Relaxed structures from a DFT study of Na on Ta's site in Ta2O5 (C2/c)

They can include metastable forms and reference structures, such as a clean host or a free molecule. Learned potentials proposed many of the starting structures, and made any amorphous part.

A periodic cell (NaO120Ta47, charge -4), relaxed in r2SCAN:
168
Lattice="-12.8228 0 -0.0563 -3.7247 7.3006 -10.7666 -3.7247 -7.3006 -10.7666" pbc="T T T"
O -7.992 0.241 -20.191
O -10.643 -0.349 -19.519
O -13.143 0.256 -18.995
O -15.981 -0.291 -18.727
O -12.082 -2.098 -18.186
O -18.465 0.323 -18.009
Ta -16.722 1.234 -17.665
Ta -10.245 -1.162 -17.629
O -8.469 -0.492 -17.478
O -14.888 1.915 -17.471
Ta -6.682 -1.173 -17.429
Ta -13.137 1.235 -17.415
O -17.655 -2.103 -16.878
O -11.24 0.356 -16.866
O -17.673 2.808 -16.864
O -7.335 -2.705 -16.299
O -13.726 -0.284 -16.301
O -7.348 2.165 -16.286
O -10.252 -2.167 -16.062
O -16.632 0.283 -16.016
O -10.241 2.712 -16.017
O -12.741 -2.804 -15.517
O -12.749 2.094 -15.489
O -6.352 -0.368 -15.427
Ta -17.297 -1.199 -14.961
Ta -10.873 -3.661 -14.932
O -15.539 -1.955 -14.859
Ta -10.913 1.203 -14.927
Ta -17.342 3.65 -14.936
O -9.104 -4.371 -14.843
O -9.127 0.497 -14.827
O -15.555 2.945 -14.827
Ta -7.322 -3.652 -14.727
Ta -13.756 -1.279 -14.72
Ta -7.355 1.195 -14.733
Ta -13.785 3.655 -14.734
O -11.914 -0.334 -14.211
O -11.887 4.493 -14.193
O -5.512 -2.774 -14.149
O -5.505 2.084 -14.138
O -14.365 -4.521 -13.757
O -8.027 -2.162 -13.615
O -14.45 0.271 -13.645
O -8.007 2.706 -13.602
O -14.372 5.126 -13.624
O -17.323 -5.116 -13.395
O -10.864 -2.707 -13.363
O -17.32 -0.276 -13.356
O -17.328 4.607 -13.358
O -10.89 2.14 -13.342
O -13.359 -2.034 -12.861
O -7.012 -4.516 -12.79
O -7.011 0.35 -12.768
O -13.404 2.756 -12.811
O -7.011 5.229 -12.766
Ta -11.572 -6.069 -12.238
O -9.807 -5.342 -12.176
Ta -5.151 -3.608 -12.197
O -16.238 -2.859 -12.179
Ta -11.631 -1.234 -12.241
O -9.813 -0.487 -12.174
Ta -5.169 1.223 -12.204
O -16.214 1.93 -12.155
Ta -11.554 3.653 -12.235
Ta -5.158 6.123 -12.187
Ta -14.431 1.227 -12.077
O -9.78 4.367 -12.145
Ta -8.032 -6.041 -12.035
Ta -14.539 -3.808 -11.992
Ta -8.068 -1.191 -12.046
Ta -8.006 3.678 -12.036
Ta -14.421 6.15 -12.021
O -12.539 5.165 -11.552
O -12.576 -4.53 -11.482
O -6.186 -2.079 -11.457
O -12.596 0.357 -11.493
O -6.181 2.774 -11.463
O -15.207 -5.244 -11.268
O -15.115 4.552 -10.999
O -8.701 -2.671 -10.913
O -15.09 -0.272 -10.943
O -8.689 2.162 -10.929
O -8.703 7.037 -10.939
O -11.519 -7.028 -10.672
O -11.571 -2.142 -10.664
O -11.558 2.689 -10.655
O -5.17 5.107 -10.652
O -5.174 -4.594 -10.643
O -5.171 0.277 -10.625
O -13.955 6.779 -10.239
O -7.761 -5.187 -10.144
O -14.108 -2.81 -10.141
O -7.68 -0.338 -10.101
O -14.082 2.086 -10.123
O -7.676 4.52 -10.096
Ta -12.247 1.198 -9.552
Ta -12.279 6.087 -9.554
Ta -5.759 -6.15 -9.537
O -10.472 -4.355 -9.461
Ta -12.271 -3.698 -9.537
Ta -5.849 -1.245 -9.53
O -10.467 0.487 -9.451
Ta -5.839 3.637 -9.516
O -10.463 5.339 -9.489
Na -15.126 -6.184 -9.353
Ta -8.699 -3.684 -9.352
O -4.066 -1.922 -9.432
Ta -15.099 -1.261 -9.383
Ta -8.697 1.201 -9.358
O -4.06 2.927 -9.419
Ta -15.105 3.644 -9.406
Ta -8.725 6.084 -9.357
O -6.856 -2.773 -8.781
O -13.268 -0.338 -8.818
O -6.849 2.085 -8.787
O -13.25 4.487 -8.81
O -13.117 -5.154 -8.693
O -9.357 2.71 -8.264
O -3.056 -4.444 -8.25
O -9.364 -2.143 -8.238
O -2.953 0.267 -8.223
O -2.923 5.134 -8.226
O -12.227 -2.647 -7.997
O -5.842 -0.269 -7.962
O -12.244 2.149 -7.973
O -5.83 4.604 -7.955
O -5.838 -5.137 -7.921
O -8.385 -4.523 -7.423
O -14.74 -2.047 -7.444
O -8.341 0.355 -7.42
O -14.754 2.77 -7.442
Ta -6.471 -3.673 -6.857
Ta -12.9 -1.202 -6.865
Ta -12.925 3.672 -6.871
O -11.131 -0.479 -6.751
Ta -6.502 1.228 -6.837
O -4.724 1.936 -6.752
O -11.141 4.364 -6.775
Ta -2.958 -3.648 -6.707
O -4.758 -2.887 -6.692
Ta -9.35 -1.205 -6.659
Ta -2.946 1.227 -6.652
Ta -9.363 3.666 -6.68
O -7.534 -2.086 -6.099
O -13.931 0.355 -6.125
O -7.511 2.774 -6.117
O -10.05 -2.699 -5.556
O -10.014 2.131 -5.619
O -3.616 -0.264 -5.532
O -12.912 -2.153 -5.285
O -6.489 0.266 -5.273
O -12.912 2.698 -5.304
O -9 -0.341 -4.728
O -2.601 2.088 -4.709
O -2.597 -2.746 -4.616
Ta -7.199 -1.249 -4.163
Ta -13.586 1.198 -4.18
O -11.806 0.506 -4.081
O -5.405 -1.932 -4.047
Ta -3.636 -1.229 -3.953
Ta -10.038 1.257 -3.986
O -1.777 -0.333 -3.368
O -8.157 2.083 -3.437
O -4.29 0.279 -2.844
O -7.182 -0.28 -2.591
O -9.676 0.362 -2.076
O -12.481 -0.505 -1.433
O -2.483 0.351 -0.709

A periodic cell (NaO120Ta47, charge -2), relaxed in r2SCAN:
168
Lattice="-12.8228 0 -0.0563 -3.7247 7.3006 -10.7666 -3.7247 -7.3006 -10.7666" pbc="T T T"
O -8.082 0.189 -20.228
Na -18.963 0.948 -20.133
O -10.693 -0.362 -19.511
O -13.17 0.254 -18.992
O -16.04 -0.151 -18.814
O -12.107 -2.101 -18.181
O -18.488 0.315 -17.954
Ta -10.265 -1.171 -17.622
O -8.486 -0.502 -17.469
Ta -16.739 1.169 -17.539
O -14.926 1.925 -17.528
Ta -6.706 -1.197 -17.397
Ta -13.166 1.228 -17.422
O -11.263 0.355 -16.863
O -17.667 -2.1 -16.849
O -17.607 2.793 -16.749
O -7.357 -2.715 -16.272
O -13.761 -0.261 -16.288
O -7.295 2.141 -16.333
O -10.275 -2.162 -16.047
O -16.615 0.253 -15.96
O -10.217 2.724 -16.04
O -12.766 -2.788 -15.507
O -12.734 2.098 -15.503
O -6.351 -0.377 -15.392
Ta -10.914 -3.651 -14.925
Ta -17.349 -1.269 -14.897
Ta -10.908 1.22 -14.949
Ta -17.251 3.628 -14.89
O -9.148 -4.383 -14.832
O -15.561 -1.966 -14.836
O -9.12 0.513 -14.847
O -15.506 2.916 -14.788
Ta -7.377 -3.674 -14.703
Ta -13.795 -1.274 -14.713
Ta -7.349 1.203 -14.732
Ta -13.732 3.673 -14.736
O -11.914 -0.324 -14.189
O -11.882 4.499 -14.197
O -5.539 -2.801 -14.124
O -5.499 2.1 -14.123
O -14.403 -4.547 -13.722
O -8.045 -2.168 -13.598
O -14.455 0.278 -13.634
O -8.003 2.716 -13.629
O -14.378 5.132 -13.643
O -17.351 -5.133 -13.359
O -10.888 2.151 -13.36
O -10.89 -2.704 -13.343
O -17.339 -0.289 -13.335
O -17.335 4.631 -13.348
O -13.372 -2.026 -12.857
O -7.048 -4.527 -12.775
O -7.028 0.354 -12.774
O -13.392 2.766 -12.807
O -7.014 5.22 -12.801
Ta -11.643 -1.174 -12.302
Ta -11.615 -6.06 -12.236
O -9.849 -5.326 -12.173
Ta -5.185 -3.634 -12.162
O -16.284 -2.855 -12.182
O -9.827 -0.483 -12.171
Ta -5.181 1.225 -12.192
O -16.231 1.947 -12.159
Ta -11.547 3.654 -12.226
O -9.776 4.375 -12.153
Ta -5.172 6.139 -12.178
Ta -14.443 1.258 -12.078
Ta -8.09 -6.043 -12.024
Ta -14.582 -3.789 -11.979
Ta -8.071 -1.189 -12.034
Ta -8.009 3.672 -12.044
Ta -14.445 6.139 -12.037
O -12.61 0.365 -11.49
O -6.194 2.771 -11.458
O -12.542 5.166 -11.545
O -12.613 -4.53 -11.419
O -6.219 -2.087 -11.449
O -15.241 -5.184 -11.168
O -15.13 4.553 -11.001
O -8.749 -2.673 -10.902
O -15.12 -0.227 -10.934
O -8.7 2.157 -10.943
O -8.741 7.029 -10.939
O -11.529 -7.033 -10.685
O -11.55 2.693 -10.651
O -5.196 5.106 -10.658
O -5.204 -4.601 -10.603
O -11.588 -2.086 -10.64
O -5.183 0.269 -10.616
O -13.971 6.777 -10.265
O -14.125 -2.731 -10.16
O -7.814 -5.196 -10.145
O -7.693 -0.343 -10.094
O -14.084 2.108 -10.118
O -7.696 4.52 -10.106
Ta -5.838 -6.18 -9.551
Ta -12.274 -3.512 -9.6
Ta -12.301 6.089 -9.578
Ta -5.859 -1.246 -9.521
Ta -12.255 1.214 -9.54
Ta -5.85 3.638 -9.513
O -10.497 5.333 -9.469
O -10.563 -4.353 -9.43
Ta -8.753 -3.683 -9.35
O -4.067 -1.927 -9.416
Ta -15.125 -1.19 -9.368
O -10.481 0.489 -9.446
Ta -8.712 1.207 -9.363
O -4.069 2.939 -9.411
Ta -15.117 3.658 -9.398
Ta -8.751 6.064 -9.358
O -6.877 -2.792 -8.795
O -13.276 -0.317 -8.796
O -6.862 2.087 -8.787
O -13.265 4.516 -8.787
O -13.636 -4.889 -8.537
O -15.006 -4.459 -8.261
O -9.375 2.711 -8.263
O -9.385 -2.152 -8.236
O -2.977 0.309 -8.216
O -2.935 5.149 -8.216
O -12.254 -2.618 -7.981
O -5.853 -0.277 -7.95
O -12.252 2.165 -7.961
O -5.852 4.607 -7.952
O -5.838 -5.178 -7.932
O -8.37 -4.531 -7.423
O -14.759 -1.985 -7.391
O -8.349 0.357 -7.421
O -14.768 2.787 -7.429
Ta -6.484 -3.696 -6.895
O -4.636 -3.049 -6.87
Ta -12.935 3.679 -6.854
Ta -12.903 -1.158 -6.822
Ta -6.52 1.239 -6.84
O -11.159 4.387 -6.763
Ta -9.342 -1.2 -6.659
O -11.122 -0.471 -6.739
O -4.743 1.954 -6.741
Ta -9.386 3.666 -6.679
Ta -2.967 1.261 -6.634
Ta -2.843 -3.578 -6.545
O -7.505 -2.095 -6.121
O -13.939 0.379 -6.109
O -7.535 2.778 -6.107
O -10.035 -2.707 -5.567
O -10.042 2.14 -5.606
O -3.62 -0.265 -5.534
O -12.907 -2.147 -5.261
O -6.498 0.276 -5.275
O -12.931 2.713 -5.278
O -2.597 -2.772 -4.739
O -9.003 -0.344 -4.73
O -2.628 2.088 -4.691
Ta -7.191 -1.229 -4.165
Ta -13.597 1.213 -4.164
O -5.396 -1.939 -4.09
O -11.828 0.498 -4.079
Ta -10.061 1.252 -3.984
Ta -3.656 -1.181 -3.932
O -1.798 -0.336 -3.375
O -8.194 2.094 -3.425
O -4.341 0.285 -2.864
O -7.185 -0.267 -2.595
O -9.691 0.36 -2.072
O -12.494 -0.488 -1.43
O -2.537 0.35 -0.731

A periodic cell (NaO120Ta47), relaxed in r2SCAN:
168
Lattice="-12.8228 0 -0.0563 -3.7247 7.3006 -10.7666 -3.7247 -7.3006 -10.7666" pbc="T T T"
O -7.861 0.37 -20.613
O -10.563 -0.343 -19.56
O -13.079 0.286 -19.039
O -15.948 -0.281 -18.688
O -12.076 -2.085 -18.194
O -18.432 0.336 -18.007
Ta -10.217 -1.19 -17.622
O -8.441 -0.476 -17.578
Ta -16.68 1.241 -17.619
Ta -13.096 1.281 -17.479
O -14.853 1.944 -17.487
Ta -6.65 -1.159 -17.431
O -17.644 -2.095 -16.87
O -11.239 0.351 -16.884
O -17.652 2.821 -16.844
O -13.759 -0.271 -16.406
O -7.335 -2.683 -16.296
O -7.328 2.158 -16.301
O -10.229 -2.155 -16.049
O -16.6 0.292 -15.989
O -10.221 2.708 -16.043
O -12.738 -2.755 -15.503
O -12.735 2.084 -15.514
O -6.326 -0.358 -15.423
Ta -10.88 1.19 -14.976
Ta -10.896 -3.657 -14.918
Ta -17.285 -1.203 -14.948
Ta -17.325 3.669 -14.934
O -9.12 -4.347 -14.818
O -15.514 -1.947 -14.824
Ta -13.755 -1.18 -14.834
O -9.107 0.488 -14.849
O -15.552 2.953 -14.835
Ta -13.768 3.626 -14.761
Ta -7.331 -3.642 -14.739
Ta -7.33 1.203 -14.742
O -11.909 -0.341 -14.204
O -11.904 4.497 -14.195
O -5.487 -2.78 -14.129
O -5.492 2.118 -14.121
O -14.416 0.287 -13.67
O -8.004 -2.145 -13.615
O -8.016 2.688 -13.601
O -14.398 5.128 -13.646
O -14.452 -4.636 -13.53
O -17.33 -5.14 -13.376
O -10.9 -2.664 -13.363
O -10.873 2.12 -13.367
O -17.245 4.694 -13.358
O -17.303 -0.286 -13.338
O -13.406 -2.021 -12.875
O -7.01 -4.514 -12.773
O -6.98 0.358 -12.771
O -13.396 2.756 -12.827
O -7.048 5.212 -12.767
Ta -11.532 3.592 -12.266
Ta -11.584 -6.093 -12.219
Ta -5.151 -3.636 -12.214
Ta -11.488 -1.136 -12.244
Ta -5.142 1.23 -12.198
O -16.19 1.934 -12.157
O -9.788 4.363 -12.151
Ta -5.355 6.03 -12.214
Ta -8.059 -6.059 -12.089
O -9.836 -5.327 -12.148
Ta -14.288 -3.455 -12.116
O -16.154 -3.059 -12.053
O -9.739 -0.446 -12.114
Ta -14.417 1.22 -12.075
Ta -7.963 -1.195 -12.044
Ta -8.048 3.602 -12.007
Ta -14.269 6.013 -12.001
O -12.538 5.156 -11.558
O -6.149 -2.067 -11.461
O -12.57 0.356 -11.509
O -6.181 2.773 -11.456
O -12.761 -4.601 -11.425
O -16.357 -6.527 -11.153
O -15.061 -0.309 -10.969
O -15.146 4.541 -11.008
O -8.665 -2.687 -10.932
O -8.713 2.135 -10.911
O -8.699 7.048 -10.945
O -11.613 -2.182 -10.747
O -11.553 2.684 -10.664
O -11.527 -7.028 -10.647
O -5.206 -4.573 -10.624
O -5.157 0.293 -10.609
O -5.212 5.125 -10.634
O -13.947 6.775 -10.215
O -7.691 -5.212 -10.097
O -14.131 -2.857 -10.13
O -7.666 -0.342 -10.077
O -14.08 2.086 -10.133
O -7.687 4.508 -10.098
Ta -5.951 -6.044 -9.536
O -10.454 -4.342 -9.474
Ta -12.254 -3.677 -9.492
Ta -5.827 -1.213 -9.505
Ta -12.255 1.208 -9.537
Ta -5.851 3.608 -9.502
O -10.463 5.343 -9.492
Ta -12.282 6.096 -9.5
O -4.057 -1.921 -9.419
Ta -15.108 -1.238 -9.364
O -10.48 0.47 -9.442
O -4.062 2.932 -9.411
Ta -15.11 3.644 -9.391
Ta -8.734 6.063 -9.376
Na -14.963 -6.116 -9.334
Ta -8.704 -3.619 -9.343
Ta -8.713 1.17 -9.324
O -6.837 -2.769 -8.775
O -13.269 -0.337 -8.823
O -6.864 2.08 -8.766
O -13.245 4.49 -8.806
O -13.082 -5.136 -8.657
O -3.05 -4.453 -8.273
O -9.364 -2.129 -8.246
O -2.954 0.284 -8.237
O -9.372 2.684 -8.224
O -2.909 5.161 -8.242
O -12.192 -2.614 -7.991
O -12.247 2.151 -7.961
O -5.817 -5.147 -7.942
O -5.835 -0.263 -7.925
O -5.839 4.59 -7.947
O -14.726 -2.059 -7.451
O -8.336 -4.494 -7.436
O -8.347 0.349 -7.394
O -14.761 2.785 -7.446
Ta -12.918 -1.176 -6.856
Ta -12.918 3.675 -6.856
Ta -6.466 -3.597 -6.835
Ta -6.509 1.236 -6.813
O -11.14 4.378 -6.766
Ta -2.93 -3.672 -6.72
O -4.73 -2.898 -6.696
O -11.137 -0.451 -6.741
Ta -2.962 1.257 -6.663
O -4.738 1.959 -6.742
Ta -9.363 3.682 -6.671
Ta -9.383 -1.189 -6.649
O -7.522 -2.075 -6.086
O -13.951 0.363 -6.127
O -7.531 2.785 -6.084
O -10.038 -2.703 -5.568
O -3.647 -0.268 -5.582
O -10.045 2.199 -5.512
O -12.913 -2.135 -5.286
O -12.922 2.697 -5.289
O -6.514 0.28 -5.242
O -9.031 -0.333 -4.716
O -2.621 2.092 -4.714
O -2.598 -2.743 -4.616
Ta -13.607 1.196 -4.185
O -5.422 -1.943 -4.053
Ta -7.19 -1.245 -4.145
O -11.83 0.493 -4.053
Ta -3.647 -1.225 -4.021
Ta -10.053 1.208 -3.961
O -1.825 -0.331 -3.39
O -8.213 2.119 -3.385
O -4.335 0.277 -2.881
O -7.205 -0.27 -2.566
O -9.7 0.334 -2.038
O -12.511 -0.399 -1.248
O -2.514 0.357 -0.75

A periodic cell (NaO120Ta47, charge +2), relaxed in r2SCAN:
168
Lattice="-12.8228 0 -0.0563 -3.7247 7.3006 -10.7666 -3.7247 -7.3006 -10.7666" pbc="T T T"
O -7.953 0.407 -20.188
O -10.613 -0.456 -19.503
O -13.078 0.269 -19.057
O -15.998 -0.275 -18.768
O -12.105 -2.107 -18.194
O -18.475 0.368 -18.044
Ta -16.703 1.258 -17.767
Ta -10.236 -1.235 -17.565
O -14.867 1.944 -17.579
Ta -6.67 -1.161 -17.456
O -8.47 -0.519 -17.502
Ta -13.115 1.271 -17.5
O -17.637 -2.067 -16.891
O -11.24 0.332 -16.894
O -17.685 2.832 -16.883
O -13.771 -0.262 -16.43
O -7.323 2.144 -16.387
O -7.327 -2.699 -16.306
O -10.209 2.726 -16.059
O -10.229 -2.178 -15.992
O -16.572 0.39 -16.045
O -12.71 2.07 -15.55
O -12.746 -2.765 -15.504
O -6.32 -0.348 -15.455
Ta -17.231 -1.066 -15.06
Ta -10.887 1.207 -14.976
Ta -10.944 -3.667 -14.903
O -15.511 -1.916 -14.867
Ta -13.75 -1.165 -14.852
O -9.095 0.505 -14.87
Ta -17.188 3.602 -14.923
O -9.15 -4.381 -14.829
Ta -7.405 -3.673 -14.77
Ta -7.337 1.208 -14.766
O -15.467 2.896 -14.835
Ta -13.683 3.66 -14.775
O -5.426 -2.758 -14.174
O -11.898 -0.348 -14.212
O -5.47 2.111 -14.18
O -11.858 4.496 -14.224
O -14.401 0.297 -13.689
O -7.969 2.723 -13.657
O -14.373 5.114 -13.696
O -7.958 -2.161 -13.625
O -14.454 -4.639 -13.547
O -17.297 -0.27 -13.382
O -10.868 2.13 -13.383
O -17.293 4.626 -13.387
O -17.302 -5.17 -13.324
O -10.914 -2.685 -13.344
O -13.408 -2.013 -12.895
O -6.951 -4.483 -12.756
O -6.976 0.367 -12.821
O -13.36 2.761 -12.839
O -6.996 5.265 -12.786
Ta -5.155 -3.503 -12.47
Ta -11.489 -1.12 -12.266
Ta -11.599 -6.122 -12.232
O -9.732 -0.445 -12.157
Ta -5.127 1.246 -12.232
O -16.177 1.945 -12.19
Ta -11.508 3.636 -12.244
O -9.745 4.37 -12.173
Ta -5.125 6.124 -12.205
O -9.837 -5.311 -12.124
Ta -14.282 -3.452 -12.146
O -16.176 -3.053 -12.099
Ta -7.965 -1.173 -12.064
Ta -14.391 1.254 -12.107
Ta -7.977 3.668 -12.067
Ta -14.416 6.046 -12.057
Ta -8.071 -5.977 -11.965
O -12.521 5.144 -11.577
O -6.126 -2.104 -11.468
O -12.565 0.358 -11.521
O -6.15 2.797 -11.488
O -12.767 -4.588 -11.449
O -8.677 -2.657 -10.961
O -15.058 -0.288 -11.002
O -8.667 2.166 -10.954
O -15.109 4.5 -11.024
O -8.642 7.078 -10.909
O -11.641 -2.166 -10.755
O -11.524 -7.029 -10.654
O -11.528 2.685 -10.657
O -5.156 0.299 -10.649
O -5.166 5.157 -10.636
O -4.921 -4.543 -10.437
O -13.946 6.736 -10.285
O -7.631 -5.121 -10.15
O -14.168 -2.848 -10.157
O -7.651 -0.331 -10.126
O -14.067 2.068 -10.135
O -7.675 4.519 -10.119
O -3.741 -4.131 -9.765
Ta -12.302 6.044 -9.578
Ta -5.934 -6.307 -9.483
O -10.455 -4.327 -9.485
Ta -12.239 -3.649 -9.533
Ta -5.838 -1.167 -9.516
O -10.46 0.476 -9.467
Ta -12.228 1.227 -9.548
Ta -5.832 3.636 -9.522
O -10.48 5.297 -9.534
Na -14.986 -6.279 -9.444
Ta -8.689 -3.595 -9.377
O -4.049 -1.851 -9.428
Ta -15.074 -1.178 -9.396
Ta -8.697 1.218 -9.375
O -4.062 2.92 -9.419
Ta -15.107 3.622 -9.402
Ta -8.765 6.007 -9.367
O -6.825 -2.747 -8.805
O -13.263 -0.351 -8.808
O -6.852 2.093 -8.788
O -13.252 4.47 -8.81
O -13.214 -5.081 -8.721
O -3.609 -4.689 -8.624
O -9.347 -2.107 -8.277
O -9.378 2.69 -8.252
O -2.909 5.152 -8.255
O -2.939 0.282 -8.22
O -5.93 -5.168 -7.973
O -12.202 -2.621 -8.008
O -12.24 2.141 -7.955
O -5.822 -0.243 -7.934
O -5.846 4.57 -7.936
O -14.77 -2.153 -7.494
O -8.343 -4.479 -7.45
O -8.332 0.362 -7.421
O -14.756 2.775 -7.432
Ta -6.5 -3.639 -6.875
Ta -12.878 -1.169 -6.863
Ta -12.93 3.672 -6.864
O -4.674 -2.976 -6.827
Ta -6.51 1.266 -6.829
O -11.153 4.374 -6.78
Ta -9.337 -1.178 -6.676
O -11.126 -0.469 -6.73
O -4.723 1.955 -6.726
Ta -9.389 3.657 -6.677
Ta -2.955 1.246 -6.639
Ta -2.903 -3.468 -6.346
O -7.496 -2.067 -6.118
O -13.932 0.342 -6.113
O -7.538 2.788 -6.09
O -9.995 -2.714 -5.607
O -3.611 -0.262 -5.522
O -10.047 2.181 -5.52
O -12.939 -2.178 -5.311
O -6.506 0.289 -5.264
O -12.924 2.713 -5.274
O -2.654 -2.727 -4.663
O -9.012 -0.339 -4.728
O -2.605 2.098 -4.687
Ta -7.164 -1.227 -4.167
Ta -13.577 1.215 -4.181
O -5.384 -1.91 -4.052
O -11.822 0.481 -4.081
Ta -10.05 1.186 -3.967
Ta -3.68 -1.065 -3.855
O -1.788 -0.319 -3.363
O -8.223 2.102 -3.387
O -4.339 0.393 -2.843
O -7.17 -0.265 -2.578
O -9.682 0.326 -2.054
O -12.452 -0.485 -1.401
O -2.433 0.42 -0.698

A periodic cell (NaO120Ta47, charge +4, atomic moments summing to 1.7 μB), relaxed in r2SCAN:
168
Lattice="-12.8228 0 -0.0563 -3.7247 7.3006 -10.7666 -3.7247 -7.3006 -10.7666" pbc="T T T"
O -7.672 0.642 -19.877
O -10.541 -0.326 -19.525
O -13.058 0.309 -19.038
O -7.097 1.241 -18.794
O -16.244 -0.2 -18.702
O -12.12 -2.08 -18.192
Ta -10.23 -1.204 -17.627
Ta -16.448 1.411 -17.629
Ta -12.958 1.252 -17.462
O -14.74 2.064 -17.471
O -8.464 -0.547 -17.438
Ta -6.846 -1.572 -17.202
O -17.732 -2.109 -16.881
O -11.234 0.364 -16.872
O -17.672 2.795 -16.878
O -13.797 -0.215 -16.408
O -7.534 -2.985 -16.31
O -7.345 2.151 -16.341
O -16.74 0.304 -16.127
O -10.285 -2.168 -16.024
O -10.201 2.729 -16.036
O -6.398 -0.382 -15.567
O -12.797 -2.74 -15.489
O -12.69 2.096 -15.492
Ta -17.319 -1.191 -14.987
Ta -10.948 -3.619 -14.911
O -15.547 -1.895 -14.872
Ta -10.896 1.242 -14.887
Ta -17.238 3.618 -14.887
Ta -13.783 -1.142 -14.836
O -9.117 0.501 -14.828
O -15.501 2.901 -14.834
O -9.196 -4.397 -14.71
Ta -7.364 1.207 -14.739
Ta -13.718 3.657 -14.744
Ta -7.416 -3.769 -14.52
O -11.92 -0.317 -14.18
O -5.504 2.105 -14.16
O -11.889 4.515 -14.177
O -5.558 -2.756 -14.144
O -14.439 0.316 -13.664
O -14.408 5.13 -13.671
O -8.057 -2.14 -13.632
O -8.013 2.709 -13.635
O -14.565 -4.597 -13.506
O -17.366 -5.082 -13.387
O -17.34 -0.241 -13.409
O -10.954 -2.663 -13.333
O -10.872 2.161 -13.312
O -17.295 4.61 -13.343
O -13.435 -1.971 -12.88
O -6.999 0.351 -12.819
O -13.391 2.772 -12.801
O -7.009 5.23 -12.764
O -7.042 -4.519 -12.714
O -15.134 -5.148 -12.405
Ta -11.657 -6.095 -12.213
Ta -5.14 -3.593 -12.198
Ta -11.514 -1.114 -12.242
Ta -5.154 1.254 -12.212
Ta -11.564 3.674 -12.185
Ta -5.174 6.101 -12.162
O -9.874 -5.336 -12.099
O -16.192 -2.835 -12.131
O -9.765 -0.444 -12.098
Ta -14.421 1.25 -12.071
O -16.207 1.939 -12.15
O -9.791 4.39 -12.125
Ta -8.144 -6.096 -11.966
Ta -7.985 -1.171 -12.048
Ta -8.029 3.664 -12.049
Ta -14.481 6.035 -12.022
Ta -14.356 -3.227 -11.886
O -6.193 -2.084 -11.46
O -12.59 0.373 -11.484
O -6.189 2.787 -11.459
O -12.577 5.185 -11.506
O -12.833 -4.539 -11.403
O -8.7 -2.699 -10.965
O -15.069 -0.312 -10.96
O -15.15 4.506 -10.995
O -8.705 2.168 -10.928
O -8.718 7.027 -10.912
O -5.073 -4.625 -10.66
O -11.713 -2.174 -10.73
O -11.611 -6.974 -10.617
O -5.172 0.278 -10.642
O -11.574 2.71 -10.611
O -5.183 5.149 -10.588
O -14.049 6.799 -10.242
Na -14.799 -5.788 -10.12
O -7.674 -5.195 -10.084
O -7.688 -0.334 -10.104
O -14.11 2.082 -10.096
O -7.712 4.522 -10.089
O -14.227 -2.836 -10.028
Ta -5.974 -6.04 -9.547
Ta -12.205 -3.664 -9.481
Ta -5.836 -1.191 -9.504
Ta -12.257 1.212 -9.535
Ta -5.871 3.622 -9.513
O -10.547 5.413 -9.45
Ta -12.413 6.114 -9.527
O -10.449 -4.351 -9.437
Ta -8.695 -3.563 -9.351
O -4.077 -1.926 -9.397
O -10.495 0.481 -9.436
Ta -8.719 1.207 -9.36
O -4.094 2.928 -9.383
Ta -15.144 3.626 -9.366
Ta -15.181 -1.093 -9.285
Ta -8.792 6 -9.324
O -6.865 -2.746 -8.785
O -13.3 -0.337 -8.768
O -6.889 2.088 -8.76
O -13.286 4.494 -8.781
O -13.18 -5.093 -8.645
O -3.128 -4.744 -8.255
O -9.405 -2.106 -8.296
O -3.026 0.337 -8.179
O -9.399 2.69 -8.214
O -2.933 5.176 -8.199
O -5.856 -5.096 -7.978
O -12.2 -2.613 -7.971
O -5.852 -0.251 -7.924
O -12.266 2.137 -7.929
O -5.868 4.579 -7.925
O -14.783 -2.119 -7.452
O -8.311 -4.461 -7.426
O -8.37 0.342 -7.395
O -14.797 2.782 -7.41
Ta -12.916 3.648 -6.873
Ta -6.496 -3.598 -6.821
O -4.682 -2.929 -6.766
Ta -12.903 -1.163 -6.837
Ta -6.555 1.234 -6.812
O -11.17 4.394 -6.76
Ta -9.377 -1.208 -6.679
O -11.139 -0.461 -6.688
O -4.778 1.95 -6.692
Ta -9.4 3.664 -6.653
Ta -3.01 1.298 -6.559
Ta -2.924 -3.509 -6.405
O -7.506 -2.064 -6.084
O -13.954 0.354 -6.086
O -7.576 2.777 -6.054
O -10.005 -2.72 -5.582
O -3.63 -0.282 -5.516
O -10.09 2.189 -5.488
O -12.957 -2.174 -5.286
O -12.952 2.713 -5.27
O -6.539 0.271 -5.234
O -2.639 -2.768 -4.665
O -9.022 -0.387 -4.748
O -2.654 2.066 -4.65
Ta -13.582 1.205 -4.186
Ta -7.124 -1.261 -4.126
O -5.374 -1.946 -4.009
O -11.815 0.529 -4.004
Ta -9.974 1.074 -4.028
Ta -3.628 -1.129 -3.877
O -1.797 -0.334 -3.35
O -8.351 2.155 -3.364
O -4.351 0.332 -2.838
O -7.216 -0.231 -2.574
O -9.72 0.338 -2.053
O -12.506 -0.472 -1.315
O -2.458 0.355 -0.664
